Relaxed point defects in Al2BeSnAs4 (I-4)

Each is one defect in a periodic cell, named by the atoms that it adds and removes. Nearby atoms may have rearranged, and its site needn't be the most stable one. Unless it was free, the lattice is the bulk crystal's, which may come from another functional.

One interstitial H atom (Al8As16Be4HSn4), relaxed in r2SCAN+rVV10 with the lattice free:
33
Lattice="5.6598 5.652 -0.0096 5.7039 -5.696 -0.0269 -17.009 0.0487 -11.2631" pbc="T T T"
As -6.823 -1.532 -10.044
As -9.927 1.298 -9.785
As -9.926 -4.365 -9.729
As -12.79 -1.217 -9.746
H -7.787 -0.695 -9.176
Be -2.834 0.006 -8.499
Al -5.701 2.881 -8.5
Al -5.573 -2.914 -8.413
Be -8.787 0.297 -8.183
As -4.084 -1.394 -7.204
As -1.586 1.418 -7.216
As -7.239 1.499 -7.153
As -4.168 4.281 -7.167
Sn -5.668 0.019 -5.665
Al -2.849 2.85 -5.673
Al -2.838 -2.805 -5.634
Sn -0.043 -0.003 -5.637
As -1.44 -1.554 -4.064
As -4.273 1.598 -4.115
As 1.406 1.559 -4.12
As -1.424 4.105 -4.139
Be 0.008 -2.838 -2.86
Al 2.859 -0.03 -2.906
Be -0.015 2.846 -2.864
Al -2.861 0.033 -2.832
As 4.422 -4.247 -1.608
As 1.298 -1.426 -1.618
As 6.92 -1.418 -1.615
As 4.428 1.362 -1.626
Sn 2.74 2.714 -0.161
Sn 2.851 -2.838 -0.058
Al 0.086 0.069 -0.122
Al 5.652 -0.043 -0.041
